Relaxed structures: Pm-3m TlCl(100) on Fm-3m NdN(100)

2 cells of TlCl(100) on 2 of NdN(100), with [01-1] along [001]; the film is strained by −4.2% and −4.2% in the plane and +3.9% along its normal. The learned potential PET-MAD placed the film on the substrate, for up to three pairs of terminations. DFT then relaxed up to 6 Å on each side of the interface, with the rest of the substrate held and the rest of the film rigid, and the same atoms of each slab alone.

The interface (10 Cl, 18 N, 18 Nd and 10 Tl atoms), relaxed in r2SCAN+rVV10:
56
Lattice="3.6376 3.6376 0 -3.6376 3.6376 0 0 0 56" pbc="T T F"
Nd 0.001 0.001 6.775
Nd 0.001 3.639 6.775
N -1.821 5.45 6.893
N 1.816 5.45 6.893
N -0.002 0.002 9.269
N -0.002 3.64 9.269
Nd -1.817 1.819 9.371
Nd -1.817 5.456 9.371
Nd 0 0 12.032
N -1.819 1.819 12.032
N 1.819 1.819 12.032
Nd 0 3.638 12.032
N 0 0 14.604
Nd -1.819 1.819 14.604
Nd 1.819 1.819 14.604
N 0 3.638 14.604
Nd 0 0 17.176
N -1.819 1.819 17.176
N 1.819 1.819 17.176
Nd 0 3.638 17.176
N 0 0 19.748
Nd -1.819 1.819 19.748
Nd 1.819 1.819 19.748
N 0 3.638 19.748
Nd 0 0 22.32
N -1.819 1.819 22.32
N 1.819 1.819 22.32
Nd 0 3.638 22.32
Nd 1.813 1.819 24.906
Nd 1.806 5.457 24.902
N -0.003 3.641 24.952
N 3.634 3.635 24.951
N -1.713 1.819 27.311
N -1.768 5.457 27.298
Nd -0.029 3.623 27.409
Nd 3.607 3.653 27.409
Tl 0.965 5.47 30.213
Cl -0.969 3.627 31.682
Cl 2.669 3.681 31.682
Tl 0.867 1.836 33.448
Tl 0.852 5.474 33.916
Cl -0.963 3.648 35.696
Cl 2.672 3.661 35.696
Tl 0.856 1.837 37.671
Tl 0.856 5.474 37.671
Cl -0.963 3.655 39.643
Cl 2.675 3.655 39.643
Tl 0.856 1.837 41.615
Tl 0.856 5.474 41.615
Cl -0.963 3.655 43.588
Cl 2.675 3.655 43.588
Tl 0.859 1.837 45.338
Tl 0.855 5.476 45.87
Cl -0.962 3.647 47.633
Cl 2.668 3.665 47.64
Tl 0.854 1.831 49.229

The strained slab of Pm-3m TlCl(100) alone (10 Cl and 10 Tl atoms), relaxed in r2SCAN+rVV10:
20
Lattice="3.6376 3.6376 0 -3.6376 3.6376 0 0 0 33.6" pbc="T T F"
Tl 0.852 5.477 7.265
Cl -0.968 3.659 8.803
Cl 2.671 3.659 8.803
Tl 0.852 1.841 10.561
Tl 0.852 5.478 11.093
Cl -0.966 3.658 12.851
Cl 2.671 3.659 12.851
Tl 0.854 1.84 14.837
Tl 0.854 5.477 14.837
Cl -0.965 3.659 16.809
Cl 2.672 3.659 16.809
Tl 0.854 1.84 18.782
Tl 0.854 5.477 18.782
Cl -0.965 3.659 20.754
Cl 2.672 3.659 20.754
Tl 0.856 1.84 22.505
Tl 0.853 5.479 23.036
Cl -0.965 3.65 24.799
Cl 2.665 3.668 24.806
Tl 0.852 1.834 26.395
